Relaxed point defects in Na2YIO6 (P21/c)

Each is one defect in a periodic cell, named by the atoms that it adds and removes. Nearby atoms may have rearranged, and its site needn't be the most stable one. Unless it was free, the lattice is the bulk crystal's, which may come from another functional.

I in place of one O atom (I9Na16O47Y8, charge +1), loosely relaxed in r2SCAN:
80
Lattice="-11.138 0 -0.0056 -5.55 5.6786 7.9522 5.55 5.6786 -7.9522" pbc="T T T"
Na 2.513 5.548 -5.855
O -0.488 5.824 -5.767
O -6.181 5.915 -5.728
Na -2.679 5.328 -5.346
O -4.552 4.179 -4.425
O 1.048 4.174 -4.417
O -4.109 6.786 -4.331
O 1.458 6.777 -4.281
I -5.583 5.689 -3.969
I 0.002 5.667 -3.964
Y -8.333 8.474 -3.996
Y -2.823 8.547 -3.853
O -7.059 4.597 -3.64
O -1.467 4.558 -3.627
O -1.084 7.153 -3.576
O -6.59 7.181 -3.469
Na -5.582 3.09 -2.163
O -5.033 5.426 -2.198
O 0.508 5.512 -2.186
Na -8.294 5.892 -2.078
Na 0.03 8.638 -2.075
Na -2.665 5.752 -2.015
Na -5.758 8.808 -1.955
O -3.319 2.649 -1.787
Na 0.046 2.864 -1.845
O -8.609 2.961 -1.828
O -8.823 8.253 -1.809
O -3.654 7.896 -1.699
O -2.003 9.785 -1.126
O -1.639 4.21 -0.454
O -7.334 9.967 -0.516
O -1.413 7.344 -0.396
O -1.377 1.584 -0.345
O -6.535 2.221 -0.28
O -7.344 4.791 -0.296
O -6.816 7.483 -0.228
I -2.881 8.485 -0.103
Y -5.661 0.084 -0.021
I -2.769 2.796 0.006
I -8.125 3.191 -0.014
Y 0.003 5.676 -0.017
Y -5.383 5.836 -0.022
I -8.367 8.495 -0.01
Y -0.605 10.895 0.116
O -9.974 9.493 0.227
O -4.312 9.654 0.243
I -9.14 0.745 0.336
O -9.828 3.895 0.309
O -4.14 4.018 0.37
O -9.366 6.985 0.447
O -3.858 1.339 0.454
O -3.747 7.172 0.879
O -1.993 9.193 1.438
O -2.241 2.951 1.8
O -7.802 3.208 1.836
O -7.938 8.768 1.799
Na -11.086 2.648 1.987
Na -5.488 2.748 1.969
Na -8.246 5.571 2.046
Na -10.957 8.212 2.019
Na -5.603 8.39 1.965
Na -2.839 5.379 2.095
O -11.613 5.808 2.141
O -5.875 5.886 2.181
O -10.138 4.132 3.624
O -9.623 6.723 3.63
O -4.535 4.136 3.682
I -11.14 5.668 3.941
O -3.999 6.718 3.86
Y -2.748 8.545 3.907
I -5.569 5.682 4.009
Y -8.339 8.474 4.01
O -7.137 4.686 4.136
O -12.641 4.602 4.24
O -12.14 7.221 4.256
O -6.551 7.25 4.333
Na -14.02 5.672 5.613
O -5.265 5.46 5.833
O -10.713 5.568 5.758
Na -8.389 5.964 5.789

I in place of one O atom (I9Na16O47Y8, charge +3), loosely relaxed in r2SCAN:
80
Lattice="-11.138 0 -0.0056 -5.55 5.6786 7.9522 5.55 5.6786 -7.9522" pbc="T T T"
Na -2.826 5.368 -5.859
Na 2.603 5.576 -5.777
O -0.499 5.986 -5.835
O -6.151 5.974 -5.722
O -4.641 4.156 -4.483
O 0.977 4.202 -4.473
O -4.081 6.756 -4.352
O 1.451 6.801 -4.268
I -5.585 5.692 -3.951
I -0.052 5.723 -4.046
Y -8.325 8.482 -3.955
O -1.632 4.71 -3.877
Y -2.792 8.547 -3.743
O -7.105 4.625 -3.627
O -6.566 7.199 -3.46
O -1.038 7.223 -3.543
Na -0.872 3.503 -2.327
Na -5.562 3.027 -2.155
O -5.033 5.389 -2.193
O 0.386 5.431 -2.243
Na -2.71 5.806 -2.076
Na 0.037 8.654 -2.073
Na -8.328 5.877 -1.992
Na -5.707 8.781 -1.992
O -8.566 2.416 -1.865
O -3.169 2.667 -1.814
O -8.814 8.401 -1.805
O -3.594 7.908 -1.676
I -10.321 2.02 -1.065
O -1.959 9.798 -1.001
O -1.736 4.291 -0.401
O -1.332 7.347 -0.369
O -7.421 10.137 -0.353
O -6.798 7.523 -0.319
O -1.252 1.624 -0.233
O -6.226 2.085 -0.154
O -7.376 4.516 -0.247
I -2.829 8.425 -0.056
I -2.791 2.818 0.029
Y -11.107 5.628 -0.041
Y -5.416 5.796 -0.019
I -8.348 8.522 -0.014
Y -5.496 11.31 -0.016
O -10.09 3.571 0.169
I -7.808 2.851 0.322
O -9.327 6.955 0.336
O -9.914 9.533 0.33
O -4.277 9.545 0.313
Y -0.497 10.801 0.255
O -3.672 1.224 0.378
O -4.228 3.93 0.356
O -3.706 7.066 0.844
O -1.976 9.118 1.525
O -2.307 2.966 1.821
O -7.895 8.673 1.779
Na -11.016 8.097 1.984
Na -5.583 8.322 1.993
Na -5.275 2.677 2.125
O -7.518 3.213 2.089
Na -2.788 5.376 2.114
Na -8.246 5.581 2.072
O -11.554 5.724 2.112
Na -11.158 2.666 2.163
O -5.933 5.83 2.163
O -10.072 4.129 3.624
O -9.617 6.718 3.59
O -4.035 6.762 3.749
O -4.516 4.194 3.782
Y -2.747 8.543 3.813
I -11.111 5.649 3.924
Y -8.457 8.514 3.875
I -5.569 5.73 3.978
O -12.593 4.573 4.241
O -12.126 7.202 4.181
O -7.068 4.714 4.325
O -6.592 7.28 4.264
Na -13.875 5.636 5.728
O -10.683 5.574 5.742
Na -8.33 5.997 5.838
O -5.146 5.677 5.898

I in place of one O atom (I9Na16O47Y8, charge -1), loosely relaxed in r2SCAN:
80
Lattice="-11.138 0 -0.0056 -5.55 5.6786 7.9522 5.55 5.6786 -7.9522" pbc="T T T"
Na 1.78 5.201 -6.043
Na -2.921 5.436 -5.889
I -6.875 5.939 -5.947
O -0.461 5.809 -5.782
O -4.485 3.997 -4.304
O 0.942 4.108 -4.301
O 1.484 6.706 -4.288
O -3.859 6.715 -4.236
Y -8.223 8.408 -3.975
Y -8.281 2.922 -3.944
I -0.031 5.687 -3.934
O -1.518 4.633 -3.607
I -5.417 5.611 -3.597
O -0.977 7.236 -3.572
O -7.002 4.396 -3.114
O -6.613 7.287 -3.124
Na -0.062 3.15 -2.065
O 0.487 5.532 -2.148
Na -5.57 2.987 -1.977
Na -8.292 5.939 -1.956
Na -2.586 5.978 -2.005
Na -0.068 8.703 -2.004
O -4.708 5.366 -1.916
O -8.942 2.61 -1.777
O -3.317 2.669 -1.83
O -3.326 8.29 -1.825
O -8.925 8.363 -1.785
Na -5.602 8.782 -1.845
O -1.731 9.966 -0.607
O -1.271 1.847 -0.538
O -1.803 4.415 -0.473
O -7.365 10.071 -0.473
O -6.87 1.816 -0.393
O -1.312 7.417 -0.364
O -7.417 4.417 -0.335
O -6.883 7.467 -0.276
I -2.786 2.873 -0.053
I -2.791 8.519 -0.056
I -8.378 2.859 -0.005
Y -5.577 5.675 0.04
Y -0.012 5.695 0.008
I -8.377 8.55 -0.008
O -4.324 9.6 0.218
O -3.826 1.336 0.343
O -9.882 3.913 0.346
O -9.359 1.317 0.449
O -4.303 3.885 0.361
O -9.402 7.046 0.447
O -3.825 7.031 0.423
O -9.857 9.657 0.351
O -2.229 3.108 1.721
O -7.842 2.998 1.782
O -2.336 8.705 1.75
O -7.832 8.757 1.778
Na -10.992 2.774 1.95
Na -8.408 5.457 1.938
Na -5.486 8.254 1.946
Na -5.476 2.617 1.981
Na -2.809 5.449 1.999
Na -11.071 8.404 1.969
O -11.601 5.867 2.153
O -6.118 5.888 2.165
O -4.465 4.16 3.396
O -10.111 4.142 3.54
O -4.025 6.783 3.542
O -9.564 6.67 3.638
I -5.471 5.65 3.893
I -11.106 5.668 3.94
Y -8.334 2.842 3.971
Y -8.302 8.477 3.962
O -12.617 4.622 4.242
O -6.939 4.571 4.323
O -6.485 7.136 4.444
O -12.098 7.192 4.359
O -4.813 5.395 5.625
O -10.635 5.493 5.748
Na -13.735 5.922 5.805
Na -8.306 5.897 5.902
Y -5.439 5.758 7.597
Y -11.2 5.731 7.863

I in place of one O atom (I9Na16O47Y8, charge -3), loosely relaxed in r2SCAN:
80
Lattice="-11.138 0 -0.0056 -5.55 5.6786 7.9522 5.55 5.6786 -7.9522" pbc="T T T"
O -6.41 5.948 -5.99
Na 2.559 5.432 -5.91
O -0.534 5.845 -5.722
Na -2.702 5.222 -5.088
O 1.006 4.158 -4.467
O -4.45 3.897 -4.313
O 1.499 6.743 -4.334
O -3.902 6.863 -4.244
I -5.616 5.706 -3.966
I 0.034 5.664 -3.941
O -7.186 4.57 -3.572
O -1.41 4.534 -3.517
O -0.992 7.168 -3.505
O -6.651 7.307 -3.461
Na -5.545 3.141 -2.234
O 0.596 5.487 -2.182
Na -8.276 5.958 -2.166
O -5.043 5.469 -2.079
Na -2.767 5.904 -2.068
O -8.813 2.753 -1.973
Na -0.021 8.709 -1.995
Na 0.057 3.036 -1.905
Na -5.7 8.744 -1.939
O -3.323 2.653 -1.782
O -8.887 8.176 -1.838
O -3.503 8.16 -1.781
O -1.971 9.945 -0.768
O -7.368 9.919 -0.628
O -1.272 1.798 -0.454
O -6.355 2.133 -0.383
O -1.801 4.378 -0.428
O -7.454 4.838 -0.447
O -1.402 7.406 -0.407
O -6.825 7.471 -0.257
I -8.162 3.19 -0.07
I -2.896 8.492 -0.06
Y -5.72 0.133 -0.02
I -2.771 2.827 0
Y -5.496 5.7 -0.002
Y 0.004 5.69 -0.022
I -8.4 8.462 -0.046
Y -0.395 11.152 0.004
O -10.074 9.307 0.154
O -4.361 9.614 0.306
O -3.72 1.253 0.405
O -9.971 3.944 0.352
O -4.215 3.922 0.446
O -9.31 6.907 0.454
I -8.967 0.64 0.637
O -3.829 7.037 0.617
O -2.205 8.855 1.65
O -2.218 2.997 1.785
O -7.909 8.755 1.76
Na -5.498 2.651 1.939
O -7.661 3.383 1.912
Na -5.585 8.324 1.905
Na -11.083 2.565 1.96
Na -2.801 5.405 1.993
Na -8.314 5.552 1.987
Na -11.04 8.295 2.036
O -11.601 5.896 2.146
O -6.01 5.893 2.211
O -10.24 4.078 3.588
O -4.619 4.082 3.615
O -9.544 6.586 3.702
O -3.947 6.637 3.653
Y -8.308 2.915 3.94
I -11.153 5.651 3.945
Y -2.763 8.534 3.91
Y -13.896 2.83 3.956
I -5.523 5.685 4.001
Y -8.318 8.391 4.01
O -12.734 4.697 4.207
O -12.068 7.233 4.3
O -7.088 4.749 4.383
O -6.414 7.285 4.369
Na -13.921 5.984 5.723
O -10.741 5.459 5.765
O -5.04 5.503 5.793
Na -8.468 5.917 5.921

I in place of one O atom (I9Na16O47Y8, charge +4, atomic moments summing to 0.8 μB), loosely relaxed in r2SCAN:
80
Lattice="-11.138 0 -0.0056 -5.55 5.6786 7.9522 5.55 5.6786 -7.9522" pbc="T T T"
Na -2.834 5.38 -5.852
Na 2.614 5.618 -5.762
O -0.497 6.003 -5.83
O -6.134 5.988 -5.74
O -4.636 4.158 -4.501
O 0.987 4.218 -4.477
O -4.078 6.763 -4.329
O 1.448 6.824 -4.266
I -5.583 5.686 -3.96
I -0.045 5.736 -4.043
Y -8.313 8.482 -3.967
O -1.599 4.693 -3.858
O -7.114 4.617 -3.662
Y -2.79 8.551 -3.665
O -6.573 7.19 -3.466
O -1.047 7.224 -3.536
Na -0.72 3.47 -2.335
Na -5.544 3.002 -2.204
O -5.052 5.356 -2.204
O 0.412 5.457 -2.244
Na -2.716 5.758 -2.11
Na 0.068 8.623 -2.076
Na -8.315 5.906 -2.026
Na -5.733 8.811 -2.008
O -8.745 2.323 -1.902
O -3.18 2.688 -1.817
O -8.783 8.439 -1.817
O -3.67 7.814 -1.623
O -2.002 9.738 -1.07
I -10.336 1.848 -0.934
O -1.717 4.279 -0.431
O -1.355 7.329 -0.358
O -1.241 1.576 -0.326
O -7.387 4.567 -0.255
O -6.784 7.558 -0.318
O -7.441 10.167 -0.322
O -6.218 2.12 -0.151
Y 0.032 5.641 -0.05
Y -5.384 5.859 -0.051
I -2.855 8.406 -0.054
I -2.802 2.848 0.011
I -8.347 8.533 -0.018
Y -5.504 11.314 -0.004
O -10.202 3.482 0.126
I -7.775 2.907 0.347
O -9.316 6.954 0.302
O -9.935 9.514 0.315
O -4.281 9.553 0.317
Y -0.559 10.686 0.301
O -3.642 1.231 0.354
O -4.218 3.961 0.37
O -3.7 7.092 0.931
O -1.964 9.138 1.499
O -2.275 2.949 1.791
O -7.92 8.661 1.781
Na -10.981 8.08 2.008
Na -5.613 8.362 1.995
O -7.52 3.235 2.112
Na -2.744 5.374 2.12
Na -8.25 5.635 2.094
O -11.492 5.705 2.107
O -5.938 5.83 2.142
Na -11.143 2.689 2.23
Na -5.27 2.699 2.154
O -9.617 6.744 3.631
O -10.041 4.146 3.682
O -4.029 6.743 3.738
O -4.52 4.202 3.816
Y -2.76 8.541 3.756
I -11.103 5.659 3.932
I -5.569 5.744 3.946
Y -8.437 8.538 3.888
O -12.578 4.563 4.208
O -12.154 7.198 4.153
O -7.059 4.74 4.329
O -6.56 7.303 4.27
Na -13.876 5.586 5.702
O -10.723 5.606 5.759
Na -8.349 6.008 5.835
O -5.141 5.713 5.936

I in place of one O atom (I9Na16O47Y8, charge -2, atomic moments summing to 1 μB), loosely relaxed in r2SCAN:
80
Lattice="-11.138 0 -0.0056 -5.55 5.6786 7.9522 5.55 5.6786 -7.9522" pbc="T T T"
Na 2.579 5.464 -5.896
O -6.276 5.885 -5.853
O -0.525 5.832 -5.736
Na -2.678 5.271 -5.116
O 1.021 4.167 -4.466
O -4.485 4.032 -4.338
O -4.029 6.844 -4.3
O 1.482 6.757 -4.327
I -5.602 5.698 -3.961
I 0.025 5.66 -3.953
Y -8.355 8.512 -3.985
O -7.125 4.572 -3.599
O -1.42 4.524 -3.54
O -1.047 7.144 -3.535
O -6.643 7.257 -3.489
Na -5.551 3.121 -2.2
O 0.567 5.5 -2.189
Na -8.296 5.93 -2.161
O -5.022 5.476 -2.107
O -8.781 2.799 -1.99
Na -2.72 5.889 -2.022
Na -0.021 8.675 -2.015
Na 0.065 3.01 -1.879
Na -5.704 8.749 -1.943
O -3.298 2.647 -1.786
O -3.506 8.138 -1.788
O -8.865 8.166 -1.835
O -1.972 9.945 -0.798
O -7.372 9.921 -0.618
O -1.262 1.758 -0.386
O -6.354 2.132 -0.362
O -1.776 4.349 -0.416
O -7.418 4.837 -0.45
O -1.4 7.406 -0.411
O -6.812 7.483 -0.23
I -8.145 3.196 -0.074
I -2.891 8.497 -0.068
Y -5.715 0.129 -0.027
I -2.765 2.815 0.008
Y -5.481 5.716 0.001
Y 0.008 5.692 -0.018
I -8.397 8.462 -0.041
Y -0.39 11.099 0.023
O -10.082 9.3 0.139
O -9.951 3.959 0.341
O -4.356 9.614 0.292
O -3.717 1.244 0.405
O -4.203 3.926 0.432
O -9.305 6.908 0.456
I -8.978 0.645 0.594
O -3.81 7.048 0.641
O -2.175 8.906 1.628
O -2.229 2.972 1.802
O -7.945 8.768 1.776
Na -11.073 2.61 1.935
Na -5.502 2.658 1.935
O -7.68 3.359 1.921
Na -5.6 8.341 1.901
Na -2.812 5.396 2.009
Na -8.32 5.547 1.997
Na -11.03 8.281 2.031
O -11.618 5.889 2.148
O -6.005 5.884 2.21
O -10.221 4.1 3.583
O -4.626 4.081 3.644
O -9.574 6.643 3.681
O -3.972 6.641 3.683
Y -8.327 2.908 3.935
I -11.156 5.661 3.944
Y -2.767 8.524 3.89
I -5.551 5.678 4.007
Y -8.319 8.415 4.009
O -12.722 4.683 4.219
O -12.082 7.239 4.297
O -7.119 4.733 4.361
O -6.458 7.28 4.365
Na -13.944 5.969 5.709
O -10.733 5.476 5.757
O -5.092 5.508 5.811
Na -8.464 5.922 5.91

I in place of one Na atom (I9Na15O48Y8, charge +4), loosely relaxed in r2SCAN:
80
Lattice="-11.138 0 -0.0056 -5.55 5.6786 7.9522 5.55 5.6786 -7.9522" pbc="T T T"
Na 2.696 5.373 -6.072
Na -2.773 5.591 -5.962
O -6.203 5.918 -5.686
O -0.336 5.954 -5.726
O -4.667 4.095 -4.437
O 0.973 4.14 -4.346
O -4.19 6.797 -4.277
O 1.888 6.616 -4.057
I -5.56 5.618 -3.99
I -0.046 5.62 -3.954
O -7.256 4.719 -3.561
O -1.548 4.673 -3.576
O -0.817 7.225 -3.512
O -6.839 7.173 -3.336
I -8.332 6.265 -2.403
O -5.14 5.457 -2.209
O 0.723 5.522 -2.16
O -8.906 8.091 -1.979
Na -5.559 8.8 -1.974
Na -5.628 2.979 -1.895
Na -0.017 2.962 -1.88
Na -2.807 5.923 -1.896
Na -0.117 8.771 -1.906
O -8.836 2.627 -1.801
O -3.315 2.61 -1.814
O -3.231 8.364 -1.811
O -1.738 4.33 -0.533
O -6.903 7.402 -0.512
O -7.384 9.963 -0.501
O -7.346 4.325 -0.388
O -6.86 1.734 -0.283
O -1.298 1.726 -0.342
O -1.3 7.405 -0.3
O -1.76 10.022 -0.334
I -8.368 2.812 0.003
I -2.766 2.84 -0.045
Y -5.592 5.637 0.05
I -2.793 8.5 0.002
Y -11.17 5.623 0.076
I -8.326 8.479 0.065
O -9.87 9.47 0.23
O -9.875 3.866 0.311
O -4.237 3.942 0.299
O -3.853 6.996 0.334
O -4.293 9.577 0.324
O -9.374 1.272 0.4
O -9.302 6.929 0.352
O -3.795 1.366 0.489
O -2.188 3.114 1.727
Na -5.599 2.689 1.807
O -7.907 2.964 1.818
Na -2.815 5.648 1.836
O -2.348 8.621 1.824
O -7.781 8.679 1.798
Na -11.014 2.633 1.915
Na -11.153 8.245 1.946
Na -8.41 5.411 1.983
Na -5.428 8.267 2.003
O -11.646 5.827 2.205
O -6.125 5.889 2.18
O -4.681 4.115 3.491
O -10.177 4.117 3.621
O -9.581 6.712 3.567
O -4.048 6.664 3.595
Y -2.789 3.2 3.753
Y -8.336 2.896 3.993
I -11.091 5.711 3.991
I -5.6 5.687 3.968
Y -13.919 8.389 3.984
Y -8.34 8.447 4.007
O -7.114 4.665 4.335
O -12.628 4.716 4.414
O -12.054 7.273 4.363
O -6.518 7.252 4.405
O -5.04 5.46 5.75
O -10.571 5.572 5.78
Na -13.861 5.931 6.041
Na -8.251 5.857 6.003
Y -11.065 5.688 7.91
Y -5.552 5.672 7.932

I in place of one Na atom (I9Na15O48Y8, charge +3, atomic moments summing to 0.9 μB), loosely relaxed in r2SCAN:
80
Lattice="-11.138 0 -0.0056 -5.55 5.6786 7.9522 5.55 5.6786 -7.9522" pbc="T T T"
Na 2.726 5.397 -6.043
Na -2.901 5.518 -6.005
O -0.59 5.888 -5.836
O -6.16 5.902 -5.707
O -4.697 4.096 -4.412
O 0.906 4.053 -4.441
O -4.113 6.741 -4.3
I -0.171 5.59 -4.085
I -5.563 5.662 -3.97
O 2.096 6.66 -4.024
O -7.249 4.696 -3.566
O -1.605 4.621 -3.539
O -0.992 7.219 -3.521
O -6.638 7.193 -3.375
I -8.358 6.193 -2.366
O -5.1 5.425 -2.196
O 1.041 5.518 -1.999
Na -0.102 8.75 -1.954
Na -5.572 8.805 -1.953
Na -5.639 3.012 -1.938
Na -0.04 2.96 -1.919
Na -2.795 5.933 -1.907
O -8.837 8.12 -1.901
O -8.86 2.644 -1.81
O -3.32 2.607 -1.795
O -3.259 8.372 -1.808
O -1.726 4.34 -0.518
O -7.388 10.016 -0.496
O -7.378 4.353 -0.392
O -1.761 10.026 -0.359
O -1.307 1.731 -0.336
O -6.855 1.771 -0.33
O -1.293 7.411 -0.323
O -6.812 7.497 -0.327
I -8.376 2.818 -0.005
I -2.769 2.85 -0.03
Y -5.594 5.654 0.012
I -2.79 8.507 -0.006
Y -0.01 11.345 -0.014
Y -11.127 5.641 0.077
I -8.309 8.513 0.081
O -9.865 9.504 0.235
O -4.232 3.958 0.315
O -3.836 6.998 0.346
O -4.281 9.599 0.327
O -9.369 1.268 0.373
O -9.89 3.845 0.351
O -9.284 6.975 0.443
O -3.809 1.378 0.52
O -2.189 3.119 1.74
Na -5.605 2.713 1.813
O -7.899 2.967 1.803
Na -2.814 5.614 1.835
O -2.322 8.632 1.808
O -7.819 8.78 1.835
Na -11.032 2.608 1.927
Na -5.488 8.238 1.922
Na -11.138 8.266 1.947
Na -8.39 5.398 1.995
O -11.654 5.834 2.196
O -6.091 5.833 2.171
O -10.202 4.118 3.609
O -4.662 4.073 3.55
O -4.039 6.636 3.605
O -9.588 6.699 3.559
Y -2.733 3.148 3.798
Y -8.367 2.879 3.981
I -11.106 5.714 3.983
I -5.596 5.661 3.967
Y -8.379 8.441 4.002
Y -2.81 8.405 3.965
O -7.12 4.652 4.319
O -12.063 7.279 4.347
O -12.634 4.735 4.429
O -6.533 7.23 4.371
O -5.068 5.47 5.758
O -10.563 5.581 5.765
Na -13.897 5.943 6.03
Na -8.248 5.857 5.989
Y -11.085 5.698 7.882

I in place of one Y atom (I9Na16O48Y7, charge +4), loosely relaxed in r2SCAN:
80
Lattice="-11.138 0 -0.0056 -5.55 5.6786 7.9522 5.55 5.6786 -7.9522" pbc="T T T"
O -6.119 5.864 -6.105
Na -2.786 5.491 -5.951
Na 2.689 5.463 -5.905
O -0.454 5.821 -5.791
O -4.59 4.144 -4.435
O -4.066 6.71 -4.397
O 1.02 4.15 -4.342
O 1.491 6.756 -4.281
Y -8.36 2.84 -3.983
Y -2.791 2.84 -3.98
I -5.527 5.664 -3.979
I -0.008 5.676 -3.978
O -7.078 4.677 -3.77
O -6.532 7.206 -3.752
O -1.509 4.602 -3.666
O -1.041 7.199 -3.618
O -5.065 5.52 -2.2
O 0.45 5.533 -2.164
Na -8.355 5.866 -2.09
Na -5.578 8.772 -2.065
Na -5.591 2.942 -1.995
Na -0.067 3.095 -2.008
Na -2.663 5.865 -2.023
Na -0.061 8.697 -2.03
O -3.219 2.577 -1.768
O -8.919 2.657 -1.802
O -8.89 8.382 -1.784
O -3.195 8.496 -1.758
O -1.015 1.574 -0.412
O -6.957 1.723 -0.378
O -1.708 4.227 -0.441
O -7.377 4.375 -0.41
O -6.832 7.497 -0.357
O -1.243 7.509 -0.353
O -7.429 10.105 -0.416
O -1.587 10.278 -0.398
I -8.376 2.867 -0.052
Y -5.568 -0.001 -0.003
I -2.816 2.818 0.027
Y -11.135 5.678 -0.004
Y -5.564 5.681 -0.004
I -8.318 8.537 -0.033
I -2.754 8.497 0.044
I -11.136 11.353 -0.006
O -9.894 3.838 0.347
O -4.298 3.864 0.348
O -9.553 1.058 0.379
O -3.71 1.253 0.41
O -3.758 6.99 0.407
O -9.42 7.122 0.436
O -4.177 9.638 0.368
O -10.129 9.764 0.395
O -7.938 2.858 1.75
O -2.243 2.969 1.777
O -2.213 8.706 1.796
O -7.913 8.779 1.761
Na -11.072 2.659 2.029
Na -8.456 5.501 2.028
Na -11.065 8.259 2.008
Na -5.534 8.413 1.982
Na -5.552 2.587 2.06
Na -2.779 5.495 2.084
O -11.585 5.822 2.159
O -6.059 5.845 2.191
O -10.093 4.16 3.613
O -4.605 4.151 3.742
O -9.628 6.758 3.659
O -4.052 6.68 3.773
Y -13.911 2.841 3.971
Y -8.343 2.839 3.973
I -11.127 5.682 3.973
I -5.607 5.695 3.973
O -12.626 4.602 4.277
O -12.155 7.208 4.335
O -7.074 4.652 4.375
O -6.543 7.214 4.429
O -10.681 5.54 5.786
Na -13.83 5.9 5.904
Na -8.348 5.869 5.944
O -5.024 5.48 6.093

I in place of one Y atom (I9Na16O48Y7, charge +3, atomic moments summing to 0.9 μB), loosely relaxed in r2SCAN:
80
Lattice="-11.138 0 -0.0056 -5.55 5.6786 7.9522 5.55 5.6786 -7.9522" pbc="T T T"
O -6.097 5.862 -5.991
Na -2.791 5.486 -5.95
Na 2.69 5.456 -5.918
O -0.467 5.826 -5.788
O -4.595 4.137 -4.42
O 1.01 4.146 -4.353
O -4.06 6.71 -4.38
O 1.495 6.749 -4.293
Y -2.791 2.84 -3.979
Y 2.777 2.84 -3.978
I -5.54 5.668 -3.99
I -0.007 5.676 -3.978
O -1.511 4.61 -3.654
O -7.089 4.672 -3.746
O -6.536 7.217 -3.715
O -1.031 7.203 -3.611
O -5.079 5.521 -2.201
O 0.464 5.53 -2.169
Na -8.342 5.869 -2.072
Na -5.593 2.968 -1.991
Na -0.068 3.094 -2.003
Na -2.689 5.871 -2.015
Na -0.053 8.695 -2.029
Na -5.598 8.759 -2.044
O -3.234 2.595 -1.779
O -8.908 2.67 -1.803
O -8.878 8.374 -1.788
O -3.228 8.459 -1.77
O -1.106 1.646 -0.381
O -6.93 1.738 -0.378
O -1.726 4.263 -0.438
O -7.375 4.374 -0.403
O -1.252 7.495 -0.361
O -7.411 10.097 -0.413
O -1.659 10.197 -0.393
O -6.842 7.491 -0.343
I -11.134 0.001 -0.005
I -2.8 2.815 0.017
I -8.375 2.857 -0.04
Y -11.135 5.678 -0.005
Y -5.566 5.68 -0.004
I -8.333 8.542 -0.023
I -2.759 8.501 0.032
Y -5.567 11.356 -0.003
O -4.29 3.868 0.336
O -9.48 1.146 0.377
O -3.726 1.261 0.407
O -9.886 3.853 0.355
O -3.761 6.985 0.401
O -9.405 7.091 0.432
O -4.206 9.619 0.369
O -10.029 9.703 0.37
O -7.909 2.891 1.762
O -2.254 2.981 1.782
O -2.226 8.69 1.796
O -7.9 8.762 1.773
Na -5.535 2.599 2.038
Na -11.081 2.663 2.029
Na -8.438 5.49 2.017
Na -11.065 8.263 2
Na -5.538 8.386 1.98
Na -2.791 5.491 2.065
O -11.597 5.826 2.163
O -6.049 5.84 2.193
O -10.102 4.155 3.605
O -9.624 6.751 3.648
O -4.599 4.141 3.706
O -4.042 6.684 3.743
Y -13.912 2.84 3.97
Y -8.342 2.839 3.974
I -11.127 5.682 3.973
I -5.594 5.69 3.983
O -12.628 4.608 4.287
O -12.145 7.211 4.346
O -7.077 4.65 4.365
O -6.538 7.221 4.414
O -10.667 5.534 5.783
Na -13.827 5.903 5.911
Na -8.341 5.872 5.944
O -5.04 5.492 5.981
